Relaxed crystal structures

MgIn2Te4 (I-4), relaxed in r2SCAN+rVV10:
{"group": "I-4", "cell": {"a": 6.28, "c": 12.487}, "sites": [["Mg", "2a", 0, 0, 0], ["In", "2b", 0, 0, 0.5], ["In", "2c", 0, 0.5, 0.25], ["Te", "8g", 0.2726, 0.227, 0.1359]]}

MgTe (P42/mnm), relaxed in r2SCAN+rVV10:
{"group": "P4_2/mnm", "cell": {"a": 7.739, "c": 4.643}, "sites": [["Mg", "4g", 0.3306, 0.6694, 0], ["Te", "4f", 0.3075, 0.3075, 0]]}

Mg2PoTe (I-42d), relaxed in r2SCAN+rVV10:
{"group": "I-42d", "cell": {"a": 6.533, "c": 13.054}, "sites": [["Te", "4a", 0, 0, 0], ["Po", "4b", 0, 0, 0.5], ["Mg", "8d", 0.2405, 0.25, 0.125]]}

Mg2PoTe (Pbam), relaxed in r2SCAN+rVV10:
{"group": "Pbam", "cell": {"a": 7.466, "b": 16.129, "c": 4.643}, "sites": [["Mg", "4g", 0.8581, 0.0962, 0], ["Po", "4g", 0.2418, 0.0773, 0], ["Mg", "4h", 0.3574, 0.1645, 0.5], ["Te", "4h", 0.7317, 0.1726, 0.5]]}

MgTe (Pnnm), relaxed in r2SCAN+rVV10:
{"group": "Pnnm", "cell": {"a": 7.378, "b": 7.928, "c": 4.617}, "sites": [["Mg", "4g", 0.859, 0.1936, 0], ["Te", "4g", 0.2364, 0.15, 0]]}

Mg5Po3Te2 (Cmc21), relaxed in r2SCAN+rVV10:
{"group": "Cmc2_1", "cell": {"a": 23.164, "b": 8.026, "c": 7.561}, "sites": [["Mg", "4a", 0, 0.3283, 0.997], ["Mg", "8b", 0.1973, 0.3297, 0.9971], ["Mg", "8b", 0.4002, 0.339, 0.0073], ["Po", "4a", 0, 0.3327, 0.3771], ["Po", "8b", 0.1996, 0.3321, 0.3766], ["Te", "8b", 0.4011, 0.3356, 0.3772]]}

YbMg4Te5 (I-4), relaxed in r2SCAN+rVV10:
{"group": "I-4", "cell": {"a": 10.339, "c": 6.574}, "sites": [["Yb", "2a", 0, 0, 0], ["Mg", "8g", 0.1951, 0.4007, 0.0011], ["Te", "2d", 0, 0.5, 0.75], ["Te", "8g", 0.1074, 0.2108, 0.2698]]}

YbTe (F-43m), relaxed in r2SCAN+rVV10:
{"group": "F-43m", "cell": {"a": 6.984}, "sites": [["Yb", "4a", 0, 0, 0], ["Te", "4c", 0.25, 0.25, 0.25]]}

Mg2PoTe (Pbam), relaxed in r2SCAN+rVV10:
{"group": "Pbam", "cell": {"a": 7.558, "b": 16.084, "c": 4.647}, "sites": [["Mg", "4g", 0.8519, 0.0901, 0], ["Te", "4g", 0.2233, 0.0808, 0], ["Mg", "4h", 0.3358, 0.16, 0.5], ["Po", "4h", 0.7152, 0.1706, 0.5]]}

Mg5Po3Te2 (Cmc21), relaxed in r2SCAN+rVV10:
{"group": "Cmc2_1", "cell": {"a": 4.655, "b": 40.259, "c": 7.592}, "sites": [["Mg", "4a", 0, 0.0353, 0.335], ["Po", "4a", 0, 0.0323, 0.7133], ["Mg", "4a", 0, 0.5642, 0.8506], ["Te", "4a", 0, 0.5665, 0.2209], ["Mg", "4a", 0, 0.635, 0.1535], ["Te", "4a", 0, 0.6327, 0.7833], ["Mg", "4a", 0, 0.164, 0.6696], ["Po", "4a", 0, 0.1667, 0.2915], ["Mg", "4a", 0, 0.234, 0.1673], ["Po", "4a", 0, 0.2317, 0.7898]]}

MgPo (P63/mmc), relaxed in r2SCAN+rVV10:
{"group": "P6_3/mmc", "cell": {"a": 4.332, "c": 7.007}, "sites": [["Mg", "2a", 0, 0, 0], ["Po", "2c", "1/3", "2/3", 0.25]]}

Mg2PoTe (Pna21), relaxed in r2SCAN+rVV10:
{"group": "Pna2_1", "cell": {"a": 8, "b": 9.246, "c": 7.54}, "sites": [["Te", "4a", 0.0814, 0.1254, 0], ["Po", "4a", 0.0845, 0.6246, 0.0004], ["Mg", "4a", 0.079, 0.1209, 0.3706], ["Mg", "4a", 0.0882, 0.6292, 0.3812]]}

Mg2PoTe (P-6m2), relaxed in r2SCAN+rVV10:
{"group": "P-6m2", "cell": {"a": 4.258, "c": 6.929}, "sites": [["Mg", "2g", 0, 0, 0.2447], ["Te", "1c", "1/3", "2/3", 0], ["Po", "1f", "2/3", "1/3", 0.5]]}
